Relaxed point defects in AgCuIn2Sn2S8 (C2221)

Each is one defect in a periodic cell, named by the atoms that it adds and removes. Nearby atoms may have rearranged, and its site needn't be the most stable one. Unless it was free, the lattice is the bulk crystal's, which may come from another functional.

One interstitial Cu atom (Ag4Cu5In8S32Sn8, charge +1), relaxed in r2SCAN+rVV10:
57
Lattice="10.6359 0 0 0 -10.6409 0 5.318 -5.3205 -10.6118" pbc="T T T"
Ag 13.29 -15.948 -10.604
Cu 6.48 -12.267 -9.558
S 14.679 -11.913 -9.351
S 9.293 -6.6 -9.354
Sn 9.306 -14.651 -9.293
S 6.72 -14.608 -9.285
In 11.897 -11.939 -9.309
S 12.031 -9.337 -9.297
Sn 14.597 -9.301 -9.297
In 6.647 -6.688 -9.312
S 11.86 -14.552 -9.188
S 9.289 -12.106 -9.224
S 6.537 -9.307 -9.179
S 14.706 -6.777 -9.231
Cu 10.631 -7.944 -7.957
Cu 5.214 -13.274 -7.755
S 11.893 -12.087 -6.721
S 4.103 -9.266 -6.748
S 6.581 -6.766 -6.718
S 9.405 -3.935 -6.743
In 9.318 -11.958 -6.605
S 6.655 -11.911 -6.558
Sn 6.67 -9.29 -6.616
S 9.246 -9.33 -6.642
In 3.993 -6.662 -6.623
S 11.969 -6.6 -6.597
S 3.895 -4.035 -6.605
Sn 11.955 -3.982 -6.63
Ag 2.676 -10.655 -5.328
Ag 7.997 -5.335 -5.318
Sn 6.67 -11.98 -3.957
S 9.247 -11.959 -3.98
S 6.661 -9.362 -4.033
In 9.319 -9.333 -4.001
Sn 11.996 -6.658 -4.009
S 3.931 -6.636 -3.977
In 4.005 -4.008 -3.994
S 11.979 -4.047 -4.03
S 4.1 -12.026 -3.888
S 11.904 -9.189 -3.94
S 9.427 -6.709 -3.886
S 6.59 -3.872 -3.931
Cu 5.317 -8.025 -2.652
Cu 10.641 -2.705 -2.657
In 1.322 -9.387 -1.367
S 9.382 -9.198 -1.396
S 1.21 -6.735 -1.391
Sn 9.262 -6.673 -1.361
S 4.113 -3.845 -1.416
S 6.558 -1.378 -1.422
S 3.98 -9.362 -1.285
S 6.698 -6.644 -1.321
S 9.321 -4.055 -1.286
In 6.687 -4 -1.341
S 1.403 -1.345 -1.325
Sn 3.995 -1.321 -1.349
Ag 2.713 -5.219 -0.093

One interstitial Cu atom (Ag4Cu5In8S32Sn8, charge +2, atomic moments summing to 0.9 μB), loosely relaxed in r2SCAN+rVV10:
57
Lattice="10.6359 0 0 0 -10.6409 0 5.318 -5.3205 -10.6118" pbc="T T T"
Cu 6.454 -12.272 -9.582
S 14.696 -11.913 -9.35
S 6.722 -14.601 -9.286
Sn 9.312 -14.649 -9.281
In 11.878 -11.946 -9.316
S 12.034 -9.35 -9.287
Sn 14.599 -9.291 -9.277
In 6.64 -6.706 -9.321
S 9.279 -6.597 -9.343
S 11.863 -14.552 -9.194
S 9.282 -12.106 -9.222
S 6.536 -9.316 -9.177
S 14.705 -6.769 -9.235
Cu 10.627 -7.953 -7.957
Cu 5.23 -13.268 -7.752
S 11.9 -12.076 -6.729
S 4.103 -9.261 -6.736
S 6.595 -6.762 -6.727
S 9.409 -3.932 -6.738
In 9.325 -11.963 -6.6
Sn 6.66 -9.285 -6.615
S 9.237 -9.337 -6.648
In 4.011 -6.659 -6.636
S 11.981 -6.589 -6.623
S 3.905 -4.029 -6.592
Sn 11.957 -3.966 -6.642
S 6.659 -11.914 -6.548
Ag 2.678 -10.653 -5.327
Ag 7.999 -5.331 -5.322
S 9.247 -11.96 -3.977
S 6.662 -9.362 -4.032
In 9.32 -9.33 -3.994
Sn 11.994 -6.664 -4.037
S 3.923 -6.634 -3.982
S 11.984 -4.054 -4.034
In 4.011 -4.004 -3.98
S 4.099 -12.023 -3.883
Sn 6.667 -11.986 -3.949
S 11.907 -9.186 -3.94
S 9.433 -6.704 -3.888
S 6.596 -3.876 -3.926
Cu 5.304 -8.024 -2.656
Cu 10.633 -2.719 -2.661
In 1.316 -9.399 -1.375
S 9.382 -9.197 -1.396
S 1.208 -6.737 -1.368
Sn 9.253 -6.678 -1.371
S 4.116 -3.842 -1.404
S 6.559 -1.376 -1.419
S 3.973 -9.36 -1.28
S 6.691 -6.642 -1.321
S 9.319 -4.06 -1.272
In 6.685 -3.995 -1.341
S 1.404 -1.354 -1.328
Sn 3.997 -1.321 -1.348
Ag 2.717 -5.219 -0.092
Ag 7.973 -10.624 0

One interstitial Sn atom (Ag4Cu4In8S32Sn9, charge +4), loosely relaxed in r2SCAN+rVV10:
57
Lattice="10.6359 0 0 0 -10.6409 0 5.318 -5.3205 -10.6118" pbc="T T T"
S 6.712 -14.719 -9.394
Sn 9.44 -14.627 -9.365
S 9.39 -6.557 -9.372
Sn 14.936 -14.432 -9.283
S 9.351 -12.122 -9.29
S 14.592 -11.977 -9.252
In 11.904 -11.839 -9.306
S 12.094 -9.255 -9.312
Sn 14.622 -9.162 -9.345
In 6.786 -6.726 -9.345
S 11.936 -14.519 -9.188
S 6.508 -9.289 -9.218
S 14.77 -6.652 -9.206
Cu 10.707 -7.898 -7.968
Cu 4.481 -12.304 -6.982
S 4.099 -9.261 -6.792
S 9.249 -9.347 -6.776
S 9.386 -3.952 -6.811
S 3.915 -3.903 -6.806
S 11.877 -12.092 -6.727
In 9.31 -11.978 -6.689
S 6.589 -6.754 -6.749
S 6.64 -11.844 -6.572
Sn 6.682 -9.272 -6.631
S 12.037 -6.564 -6.617
Sn 11.914 -3.972 -6.597
In 4.038 -6.69 -6.542
Ag 2.747 -10.722 -5.392
Ag 8 -5.336 -5.336
In 9.363 -9.384 -4.204
Sn 6.694 -11.977 -4.022
S 9.266 -11.972 -4.025
S 6.725 -9.357 -4.032
S 11.917 -9.239 -4.006
S 9.427 -6.787 -3.964
Sn 12.005 -6.695 -4.026
S 3.96 -6.631 -3.961
S 12.041 -4.068 -4.047
S 6.567 -3.89 -3.959
S 4.11 -12.094 -3.909
In 4.01 -4.066 -3.735
Cu 5.421 -8.019 -2.651
Cu 10.702 -2.705 -2.69
In 1.431 -9.395 -1.46
S 1.197 -6.768 -1.478
Sn 9.295 -6.597 -1.483
S 6.547 -1.434 -1.491
In 6.698 -4.027 -1.376
S 1.427 -1.353 -1.364
Sn 3.996 -1.346 -1.364
S 4.054 -9.371 -1.324
S 9.407 -9.184 -1.275
S 6.756 -6.64 -1.319
S 9.356 -4.025 -1.315
S 4.112 -3.876 -1.239
Ag 2.567 -5.375 -0.06
Ag 7.823 -0.122 -0.025

One interstitial Sn atom (Ag4Cu4In8S32Sn9, charge +2), loosely relaxed in r2SCAN+rVV10:
57
Lattice="10.6359 0 0 0 -10.6409 0 5.318 -5.3205 -10.6118" pbc="T T T"
Sn 6.796 -11.991 -9.36
S 6.834 -14.729 -9.337
Sn 9.404 -14.692 -9.327
S 9.393 -12.086 -9.305
In 11.98 -11.947 -9.28
S 14.574 -11.883 -9.273
S 12.041 -9.336 -9.264
In 6.718 -6.667 -9.267
S 9.364 -6.645 -9.301
S 11.925 -14.567 -9.18
S 6.589 -9.292 -9.179
Sn 14.588 -9.256 -9.247
S 14.762 -6.757 -9.206
Cu 10.662 -8.001 -7.918
Cu 4.733 -12.812 -7.353
S 9.422 -3.928 -6.771
S 11.927 -12.101 -6.679
S 4.136 -9.258 -6.709
S 6.624 -6.767 -6.667
In 9.389 -11.976 -6.614
S 9.256 -9.378 -6.618
In 4.041 -6.658 -6.598
S 12.004 -6.626 -6.603
Sn 11.976 -4.001 -6.621
S 6.625 -11.912 -6.507
Sn 6.694 -9.268 -6.513
S 3.885 -4.036 -6.524
Ag 2.761 -10.701 -5.307
Ag 8.045 -5.292 -5.292
Sn 12.014 -6.717 -4.062
S 9.256 -11.996 -3.982
S 6.703 -9.399 -3.965
In 9.36 -9.383 -3.969
S 3.953 -6.676 -3.963
S 11.964 -4.091 -4.03
Sn 6.69 -12.023 -3.868
S 11.945 -9.237 -3.932
S 9.449 -6.754 -3.912
In 4.015 -4.061 -3.897
S 6.6 -3.916 -3.878
S 4.123 -12.074 -3.827
Cu 10.586 -2.721 -2.691
Cu 5.346 -8.048 -2.644
In 1.417 -9.429 -1.377
S 9.467 -9.215 -1.363
S 1.278 -6.702 -1.416
Sn 9.282 -6.712 -1.413
S 6.596 -1.447 -1.358
S 4.05 -9.424 -1.296
S 6.736 -6.687 -1.323
In 6.653 -4.07 -1.295
S 4.063 -3.946 -1.29
S 1.43 -1.385 -1.331
Sn 4.038 -1.412 -1.288
S 9.312 -4.098 -1.25
Ag 1.555 -4.186 -1.143
Ag 8.019 -0.004 -0.003

One interstitial Sn atom (Ag4Cu4In8S32Sn9, charge +3, atomic moments summing to 0.8 μB), loosely relaxed in r2SCAN+rVV10:
57
Lattice="10.6359 0 0 0 -10.6409 0 5.318 -5.3205 -10.6118" pbc="T T T"
Ag 13.344 -5.319 -10.601
S 6.816 -14.674 -9.338
Sn 9.392 -14.685 -9.321
S 9.323 -12.076 -9.29
Sn 6.78 -12.006 -9.347
In 11.97 -11.947 -9.286
S 14.6 -11.902 -9.285
S 12.039 -9.346 -9.271
In 6.718 -6.677 -9.278
S 9.344 -6.638 -9.304
S 11.91 -14.554 -9.187
S 6.593 -9.373 -9.171
Sn 14.586 -9.27 -9.245
S 14.78 -6.771 -9.214
Cu 10.642 -8.008 -7.931
Cu 4.772 -12.819 -7.368
S 9.419 -3.926 -6.77
S 11.936 -12.093 -6.698
S 4.138 -9.258 -6.713
S 6.637 -6.771 -6.692
In 9.403 -11.975 -6.593
S 9.254 -9.379 -6.611
In 4.047 -6.656 -6.605
S 12.004 -6.622 -6.626
Sn 11.976 -3.998 -6.628
S 6.653 -11.908 -6.524
Sn 6.695 -9.272 -6.508
S 3.889 -4.028 -6.529
Ag 2.761 -10.695 -5.309
Ag 8.05 -5.305 -5.293
Sn 12.028 -6.709 -4.093
S 9.257 -11.991 -3.976
S 6.704 -9.401 -3.967
In 9.363 -9.375 -3.967
S 3.955 -6.666 -3.966
S 11.971 -4.09 -4.027
S 11.95 -9.221 -3.93
S 9.47 -6.743 -3.901
In 4.022 -4.046 -3.902
S 6.607 -3.914 -3.881
S 4.133 -12.064 -3.831
Sn 6.697 -12.024 -3.848
Cu 10.58 -2.725 -2.69
Cu 5.338 -8.049 -2.643
In 1.41 -9.425 -1.386
S 9.462 -9.218 -1.366
Sn 9.276 -6.719 -1.405
S 4.041 -9.423 -1.289
S 1.264 -6.707 -1.343
S 6.727 -6.69 -1.308
In 6.649 -4.07 -1.301
S 4.053 -3.947 -1.293
S 1.425 -1.383 -1.314
Sn 4.04 -1.413 -1.293
S 6.596 -1.448 -1.343
Ag 1.56 -4.182 -1.154
S 9.317 -4.105 -1.242

One interstitial In atom (Ag4Cu4In9S32Sn8, charge +3), loosely relaxed in r2SCAN+rVV10:
57
Lattice="10.6359 0 0 0 -10.6409 0 5.318 -5.3205 -10.6118" pbc="T T T"
Ag 13.322 -15.907 -10.592
S 9.274 -6.635 -9.364
Sn 9.334 -14.709 -9.297
S 6.706 -14.65 -9.295
In 6.643 -12.051 -9.3
In 11.91 -11.941 -9.313
S 14.619 -11.941 -9.337
S 11.995 -9.348 -9.306
Sn 14.534 -9.264 -9.287
In 6.653 -6.712 -9.339
S 11.856 -14.54 -9.192
S 9.271 -12.107 -9.225
S 6.528 -9.368 -9.169
S 14.726 -6.772 -9.242
Cu 10.59 -7.981 -7.957
Cu 5.11 -13.294 -7.689
S 4.106 -9.281 -6.758
S 9.378 -3.924 -6.763
S 11.895 -12.091 -6.729
S 6.588 -6.77 -6.748
S 6.645 -11.922 -6.575
S 9.217 -9.358 -6.637
Sn 6.662 -9.267 -6.555
In 3.993 -6.687 -6.629
S 11.954 -6.615 -6.645
S 3.851 -4.08 -6.591
Sn 11.926 -3.991 -6.628
In 9.35 -11.964 -6.538
Ag 2.677 -10.659 -5.334
Ag 7.992 -5.342 -5.333
Sn 11.998 -6.662 -4.092
S 6.663 -9.373 -4.006
In 9.33 -9.33 -4.002
S 11.91 -9.181 -3.958
S 3.923 -6.634 -3.993
S 11.979 -4.061 -4.037
In 4.019 -3.998 -4.022
S 4.129 -12.004 -3.902
Sn 6.689 -11.978 -3.856
S 9.248 -11.963 -3.945
S 9.438 -6.707 -3.91
S 6.612 -3.858 -3.946
Cu 5.292 -8.019 -2.658
Cu 10.651 -2.739 -2.65
S 4.171 -3.792 -1.483
In 1.322 -9.403 -1.405
S 9.397 -9.186 -1.399
S 1.207 -6.732 -1.386
Sn 9.233 -6.68 -1.406
In 6.715 -4.004 -1.361
S 6.571 -1.368 -1.365
Sn 4 -1.291 -1.369
S 3.965 -9.347 -1.271
S 6.677 -6.647 -1.321
S 9.336 -4.08 -1.26
S 1.407 -1.36 -1.331
Ag 2.781 -5.124 -0.23

One interstitial In atom (Ag4Cu4In9S32Sn8, charge +1), relaxed in r2SCAN+rVV10:
57
Lattice="10.6359 0 0 0 -10.6409 0 5.318 -5.3205 -10.6118" pbc="T T T"
In 9.221 -9.555 -9.441
S 6.723 -14.674 -9.273
Sn 9.318 -14.681 -9.28
S 9.376 -12.095 -9.295
In 12.025 -12.063 -9.313
S 14.668 -12.01 -9.328
S 12.037 -9.382 -9.294
Sn 14.624 -9.369 -9.258
In 6.632 -6.631 -9.282
S 9.34 -6.642 -9.326
S 11.904 -14.645 -9.207
S 6.633 -9.328 -9.202
S 14.719 -6.813 -9.223
Cu 5.348 -13.333 -7.973
Cu 10.657 -7.901 -7.805
S 11.936 -12.125 -6.713
S 4.134 -9.306 -6.693
S 6.624 -6.82 -6.691
S 3.963 -4.053 -6.667
S 9.444 -3.975 -6.716
Sn 12.013 -4.017 -6.673
S 6.695 -11.952 -6.589
In 9.354 -12.033 -6.643
S 9.293 -9.367 -6.559
Sn 6.667 -9.342 -6.554
In 4.033 -6.688 -6.624
S 12.027 -6.625 -6.538
Ag 2.693 -10.683 -5.278
Ag 8.059 -5.392 -5.292
S 12.025 -4.071 -4.076
In 4.068 -4.047 -4.1
Sn 6.701 -12.025 -3.99
S 9.27 -11.979 -4.014
S 6.707 -9.408 -3.994
S 3.985 -6.658 -3.981
S 4.137 -12.081 -3.893
In 9.366 -9.367 -3.906
S 11.952 -9.226 -3.874
S 9.475 -6.757 -3.854
Sn 12.043 -6.704 -3.933
S 6.628 -3.921 -3.942
Cu 10.526 -2.801 -2.839
Cu 5.359 -8.047 -2.686
S 9.473 -9.225 -1.352
S 1.339 -6.668 -1.37
In 6.73 -4.076 -1.375
S 4.081 -3.917 -1.409
S 6.601 -1.448 -1.431
Sn 4.05 -1.321 -1.37
S 4.057 -9.393 -1.321
In 1.419 -9.326 -1.283
S 6.78 -6.681 -1.332
Sn 9.384 -6.705 -1.307
S 9.334 -4.078 -1.331
S 1.467 -1.351 -1.322
Ag 1.506 -4.137 -1.207
Ag 8.041 -0.027 -0.018

One interstitial In atom (Ag4Cu4In9S32Sn8, charge +2, atomic moments summing to 0.7 μB), relaxed in r2SCAN+rVV10:
57
Lattice="10.6359 0 0 0 -10.6409 0 5.318 -5.3205 -10.6118" pbc="T T T"
In 9.203 -9.569 -9.429
S 6.747 -14.669 -9.275
Sn 9.318 -14.683 -9.285
S 9.39 -12.062 -9.276
In 12.024 -12.056 -9.307
S 14.665 -11.959 -9.338
S 12.037 -9.368 -9.292
Sn 14.621 -9.36 -9.268
In 6.634 -6.631 -9.275
S 9.339 -6.643 -9.335
S 11.882 -14.641 -9.216
S 6.666 -9.318 -9.19
S 14.72 -6.835 -9.232
Cu 5.364 -13.279 -7.964
Cu 10.711 -7.926 -7.893
S 11.941 -12.131 -6.715
S 4.139 -9.316 -6.722
S 6.619 -6.819 -6.691
S 3.963 -4.055 -6.699
S 9.444 -3.972 -6.742
Sn 12.016 -4.022 -6.676
In 9.367 -12.026 -6.619
S 6.703 -11.944 -6.593
S 9.296 -9.363 -6.603
In 4.029 -6.695 -6.624
Sn 6.678 -9.335 -6.549
S 12.028 -6.627 -6.54
Ag 2.694 -10.686 -5.295
Ag 8.06 -5.386 -5.311
In 4.056 -4.056 -4.128
S 12.024 -4.08 -4.068
Sn 6.694 -12.028 -3.998
S 9.273 -11.978 -3.999
S 6.705 -9.408 -3.991
S 3.965 -6.657 -3.982
S 6.612 -3.927 -3.95
S 4.125 -12.1 -3.888
In 9.359 -9.375 -3.885
S 11.943 -9.237 -3.881
S 9.46 -6.764 -3.863
Sn 12.023 -6.714 -3.931
Cu 10.592 -2.718 -2.756
Cu 5.358 -8.027 -2.645
S 1.329 -6.683 -1.368
In 6.731 -4.076 -1.39
S 6.589 -1.458 -1.445
Sn 4.043 -1.333 -1.367
S 4.047 -9.395 -1.292
In 1.404 -9.334 -1.291
S 9.462 -9.232 -1.324
S 6.782 -6.677 -1.325
Sn 9.384 -6.713 -1.32
S 9.339 -4.077 -1.299
S 4.082 -3.923 -1.348
S 1.457 -1.355 -1.318
Ag 1.52 -4.172 -1.208
Ag 8.003 -0.068 -0.023

S in place of one Ag atom (Ag3Cu4In8S33Sn8, charge +3), loosely relaxed in r2SCAN+rVV10:
56
Lattice="10.6359 0 0 0 -10.6409 0 5.318 -5.3205 -10.6118" pbc="T T T"
S 13.368 -5.604 -10.587
S 14.603 -12.02 -9.36
S 14.536 -6.797 -9.384
S 6.678 -14.657 -9.322
Sn 9.245 -14.595 -9.262
S 9.355 -12.074 -9.264
In 11.937 -11.988 -9.295
Sn 14.583 -9.499 -9.308
S 12.031 -9.357 -9.285
In 6.72 -6.592 -9.298
S 9.337 -6.584 -9.329
S 11.8 -14.599 -9.151
S 6.476 -9.18 -9.227
Cu 5.304 -13.328 -7.943
Cu 10.678 -7.937 -7.948
S 4.063 -9.183 -6.795
S 11.911 -12.075 -6.689
S 6.637 -11.892 -6.669
In 9.327 -11.931 -6.678
Sn 6.645 -9.251 -6.668
S 9.226 -9.297 -6.695
S 6.5 -6.704 -6.741
S 9.391 -3.924 -6.721
S 11.98 -6.578 -6.563
S 3.914 -3.999 -6.597
Sn 11.961 -3.962 -6.585
In 3.957 -6.591 -6.45
Ag 2.76 -10.658 -5.32
Ag 7.926 -5.278 -5.295
Sn 6.731 -11.922 -4.162
S 6.677 -9.341 -4.069
In 9.37 -9.305 -4.105
S 9.261 -11.941 -4.017
S 11.988 -4.029 -3.999
In 4.005 -3.949 -3.952
S 11.939 -9.184 -3.943
S 9.397 -6.693 -3.908
S 3.932 -6.596 -3.883
Sn 11.981 -6.641 -3.947
S 4.201 -11.945 -3.78
S 6.604 -3.777 -3.842
Cu 5.317 -8.09 -2.654
Cu 10.582 -2.725 -2.672
S 9.369 -9.231 -1.494
In 1.331 -9.309 -1.359
S 1.206 -6.704 -1.405
Sn 9.272 -6.682 -1.37
S 3.994 -9.386 -1.254
S 6.704 -6.704 -1.335
In 6.669 -4.136 -1.285
S 9.292 -4.083 -1.281
S 4.129 -3.78 -1.337
S 1.318 -1.313 -1.327
Sn 3.82 -1.298 -1.277
S 6.859 -1.319 -1.211
Ag 2.631 -5.241 -0.028

S in place of one Ag atom (Ag3Cu4In8S33Sn8, charge +1), loosely relaxed in r2SCAN+rVV10:
56
Lattice="10.6359 0 0 0 -10.6409 0 5.318 -5.3205 -10.6118" pbc="T T T"
S 13.861 -15.593 -10.225
S 9.347 -6.597 -9.355
S 6.709 -14.656 -9.293
Sn 9.252 -14.624 -9.297
In 11.898 -11.919 -9.297
S 14.589 -11.937 -9.337
Sn 14.57 -9.359 -9.344
S 12.016 -9.301 -9.317
S 14.78 -6.706 -9.319
In 6.77 -6.646 -9.289
S 11.797 -14.548 -9.201
S 9.321 -12.092 -9.24
S 6.491 -9.242 -9.207
Cu 5.318 -13.262 -7.95
Cu 10.66 -7.929 -7.939
S 4.037 -9.173 -6.805
S 11.856 -12.071 -6.7
S 9.217 -9.338 -6.699
S 6.578 -6.772 -6.7
S 9.398 -3.977 -6.739
In 9.263 -11.988 -6.64
S 6.614 -11.91 -6.584
Sn 6.625 -9.308 -6.644
In 4.011 -6.573 -6.57
S 11.982 -6.589 -6.578
S 3.904 -3.983 -6.642
Sn 11.958 -3.958 -6.629
Ag 13.307 -10.591 -5.358
Ag 8.023 -5.368 -5.267
S 6.632 -9.37 -4.055
In 9.278 -9.414 -4.113
Sn 6.63 -11.996 -3.963
S 9.227 -12 -4.001
Sn 11.962 -6.688 -3.978
S 3.908 -6.649 -3.954
S 11.939 -4.07 -4.033
In 3.96 -4.006 -3.98
S 6.546 -3.889 -3.954
S 4.063 -12.022 -3.913
S 11.847 -9.231 -3.902
S 9.371 -6.813 -3.83
Cu 5.344 -8.019 -2.635
Cu 10.661 -2.684 -2.635
S 9.366 -9.329 -1.354
S 1.192 -6.744 -1.421
In 6.622 -3.956 -1.362
S 4.043 -3.876 -1.393
Sn 4.034 -1.345 -1.36
S 6.565 -1.34 -1.446
In 1.401 -9.354 -1.323
S 3.997 -9.363 -1.286
S 6.717 -6.628 -1.326
Sn 9.277 -6.628 -1.302
S 9.296 -4.047 -1.313
S 1.432 -1.322 -1.323
Ag 2.602 -5.306 -0.007

S in place of one Ag atom (Ag3Cu4In8S33Sn8, charge +2, atomic moments summing to 0.7 μB), loosely relaxed in r2SCAN+rVV10:
56
Lattice="10.6359 0 0 0 -10.6409 0 5.318 -5.3205 -10.6118" pbc="T T T"
S 14.398 -15.19 -9.848
S 14.671 -6.515 -9.457
S 6.749 -14.655 -9.303
Sn 9.272 -14.639 -9.297
S 9.292 -12.103 -9.27
In 11.847 -12.005 -9.334
S 14.581 -12.035 -9.335
Sn 14.551 -9.553 -9.306
S 12.04 -9.336 -9.312
In 6.732 -6.636 -9.326
S 9.323 -6.617 -9.34
S 11.791 -14.641 -9.23
S 6.414 -9.229 -9.236
Cu 10.69 -7.937 -7.97
Cu 5.357 -13.323 -7.921
S 9.187 -9.348 -6.804
S 4.004 -9.165 -6.816
S 11.841 -12.086 -6.735
In 9.243 -12.016 -6.67
Sn 6.591 -9.308 -6.665
S 6.528 -6.764 -6.747
S 9.374 -3.986 -6.734
Sn 11.929 -3.971 -6.653
S 6.604 -11.906 -6.571
In 3.984 -6.561 -6.552
S 11.979 -6.594 -6.586
S 3.888 -3.983 -6.606
Ag 13.295 -10.639 -5.368
Ag 7.962 -5.383 -5.279
In 9.315 -9.384 -4.288
S 6.676 -9.35 -4.068
S 9.241 -11.952 -4.007
Sn 11.961 -6.671 -3.98
S 11.936 -4.067 -4.036
S 4.087 -12.004 -3.882
Sn 6.653 -11.968 -3.916
S 11.837 -9.226 -3.924
S 3.906 -6.645 -3.939
In 3.964 -3.99 -3.939
S 6.564 -3.862 -3.92
S 9.353 -6.83 -3.848
Cu 5.344 -8.033 -2.649
Cu 10.658 -2.681 -2.636
In 1.396 -9.385 -1.357
S 1.14 -6.782 -1.418
S 4.062 -3.862 -1.357
S 6.626 -1.283 -1.374
S 3.989 -9.362 -1.293
S 6.703 -6.633 -1.339
Sn 9.238 -6.64 -1.333
S 9.305 -4.054 -1.272
In 6.644 -3.911 -1.335
S 1.443 -1.33 -1.339
Sn 4.073 -1.326 -1.329
S 9.284 -9.442 -1.224
Ag 2.548 -5.301 -0.048

S in place of one Cu atom (Ag4Cu3In8S33Sn8, charge +3), loosely relaxed in r2SCAN+rVV10:
56
Lattice="10.6359 0 0 0 -10.6409 0 5.318 -5.3205 -10.6118" pbc="T T T"
Ag 13.348 -15.9 -10.592
Ag 7.88 -10.727 -10.591
S 14.567 -11.789 -9.478
S 6.844 -14.694 -9.437
Sn 9.366 -14.616 -9.357
In 6.669 -6.634 -9.362
In 11.969 -11.922 -9.339
Sn 14.612 -9.249 -9.343
S 9.327 -6.571 -9.323
S 11.913 -14.549 -9.152
S 9.394 -12.083 -9.229
S 12.045 -9.299 -9.238
S 6.549 -9.242 -9.182
S 14.722 -6.727 -9.198
Cu 10.623 -7.942 -7.975
S 5.257 -13.415 -7.579
S 4.129 -9.318 -6.762
S 9.328 -3.9 -6.767
S 11.983 -12.094 -6.697
In 9.45 -11.935 -6.669
S 9.194 -9.357 -6.664
Sn 6.664 -9.092 -6.665
S 6.568 -6.643 -6.71
S 6.468 -12.145 -6.578
In 3.986 -6.758 -6.615
S 11.995 -6.551 -6.622
Sn 11.809 -3.963 -6.614
S 4.015 -3.938 -6.423
Ag 2.757 -10.667 -5.258
Ag 7.974 -5.239 -5.24
S 9.18 -11.969 -4.069
S 6.64 -9.436 -4.115
S 11.982 -4.047 -4.053
In 9.296 -9.341 -3.999
S 11.88 -9.207 -4.011
S 9.404 -6.721 -3.956
Sn 11.963 -6.684 -4.015
S 3.923 -6.645 -4.007
S 4.101 -12.077 -3.818
Sn 6.64 -12.025 -3.794
S 6.551 -3.885 -3.822
In 3.97 -4.068 -3.696
Cu 5.345 -8.041 -2.708
Cu 10.614 -2.692 -2.716
S 1.206 -6.719 -1.494
In 1.333 -9.347 -1.44
S 9.382 -9.178 -1.43
S 6.682 -6.639 -1.38
Sn 9.264 -6.64 -1.427
S 1.388 -1.34 -1.388
S 4.013 -9.349 -1.327
S 9.315 -4.011 -1.326
S 6.551 -1.371 -1.32
Sn 3.969 -1.325 -1.291
In 6.653 -4.007 -1.242
S 4.061 -3.862 -1.207

S in place of one Cu atom (Ag4Cu3In8S33Sn8, charge +1), loosely relaxed in r2SCAN+rVV10:
56
Lattice="10.6359 0 0 0 -10.6409 0 5.318 -5.3205 -10.6118" pbc="T T T"
S 6.849 -14.782 -9.401
Sn 9.351 -14.631 -9.337
In 11.823 -11.903 -9.306
S 14.489 -11.902 -9.286
S 12.064 -9.298 -9.265
In 6.726 -6.716 -9.319
S 9.38 -6.607 -9.331
S 11.866 -14.546 -9.183
S 9.304 -12.091 -9.22
Sn 14.627 -9.206 -9.224
S 14.737 -6.717 -9.215
S 6.544 -9.29 -9.131
S 4.71 -13.7 -8.336
Cu 10.673 -7.944 -7.959
S 9.334 -3.931 -6.76
S 11.842 -12.098 -6.698
S 4.1 -9.256 -6.688
S 6.567 -6.755 -6.701
In 9.27 -11.922 -6.596
Sn 6.698 -9.283 -6.558
S 9.275 -9.286 -6.624
In 3.992 -6.683 -6.622
S 11.984 -6.582 -6.578
Sn 11.826 -3.989 -6.63
S 3.823 -3.912 -6.603
S 6.698 -11.822 -6.474
Ag 13.304 -10.715 -5.33
Ag 7.951 -5.322 -5.288
Sn 6.718 -11.93 -3.958
S 6.699 -9.308 -3.978
In 9.354 -9.339 -3.998
Sn 11.994 -6.655 -3.972
S 3.95 -6.567 -4
S 12.007 -4.038 -4.044
S 9.292 -11.965 -3.933
S 11.936 -9.185 -3.95
S 9.426 -6.699 -3.91
S 6.588 -3.837 -3.9
S 4.126 -12.008 -3.849
In 4.016 -3.96 -3.818
Cu 5.335 -7.953 -2.661
Cu 10.666 -2.747 -2.633
In 1.367 -9.389 -1.383
S 9.408 -9.199 -1.394
S 1.21 -6.739 -1.433
Sn 9.275 -6.693 -1.398
S 6.583 -1.373 -1.42
S 4.032 -9.336 -1.323
S 6.708 -6.604 -1.326
In 6.706 -3.978 -1.315
S 4.111 -3.856 -1.289
S 1.444 -1.371 -1.347
Sn 4.023 -1.319 -1.316
S 9.363 -4.082 -1.225
Ag 7.975 -10.615 -0.001
Ag 2.592 -5.312 -0.048

S in place of one Cu atom (Ag4Cu3In8S33Sn8, charge +2, atomic moments summing to 0.7 μB), loosely relaxed in r2SCAN+rVV10:
56
Lattice="10.6359 0 0 0 -10.6409 0 5.318 -5.3205 -10.6118" pbc="T T T"
Ag 13.343 -15.899 -10.607
Ag 7.885 -10.72 -10.593
S 6.852 -14.706 -9.496
S 14.578 -11.808 -9.47
Sn 9.361 -14.623 -9.374
In 6.66 -6.636 -9.363
In 11.983 -11.92 -9.337
Sn 14.601 -9.269 -9.348
S 9.325 -6.584 -9.327
S 11.908 -14.546 -9.158
S 9.398 -12.089 -9.237
S 12.034 -9.294 -9.249
S 6.536 -9.245 -9.19
S 14.713 -6.732 -9.207
Cu 10.632 -7.938 -7.96
S 5.446 -13.556 -7.42
S 4.088 -9.285 -6.763
S 9.332 -3.909 -6.778
S 11.93 -12.067 -6.698
In 9.378 -11.945 -6.665
S 9.181 -9.352 -6.664
Sn 6.625 -9.146 -6.664
S 6.564 -6.672 -6.716
In 3.988 -6.72 -6.618
S 11.991 -6.541 -6.616
Sn 11.825 -3.932 -6.614
S 6.511 -12.001 -6.497
S 3.94 -3.931 -6.404
Ag 2.756 -10.69 -5.269
Ag 7.964 -5.252 -5.265
S 6.647 -9.413 -4.097
S 9.209 -11.959 -4.04
In 9.298 -9.327 -4.008
S 11.883 -9.197 -4.026
S 3.913 -6.654 -4.001
Sn 11.951 -6.67 -4.013
S 11.972 -4.043 -4.044
S 9.393 -6.71 -3.939
S 4.11 -12.077 -3.822
Sn 6.662 -12.017 -3.818
S 6.554 -3.885 -3.836
In 3.973 -4.072 -3.725
Cu 5.35 -8.038 -2.712
Cu 10.616 -2.69 -2.704
In 1.341 -9.347 -1.462
S 1.209 -6.712 -1.496
S 9.384 -9.177 -1.437
S 6.682 -6.639 -1.382
Sn 9.266 -6.639 -1.392
S 1.397 -1.344 -1.393
S 4.028 -9.364 -1.347
In 6.65 -4.012 -1.256
S 9.301 -4.006 -1.331
S 6.556 -1.378 -1.333
Sn 3.976 -1.334 -1.298
S 4.061 -3.871 -1.229
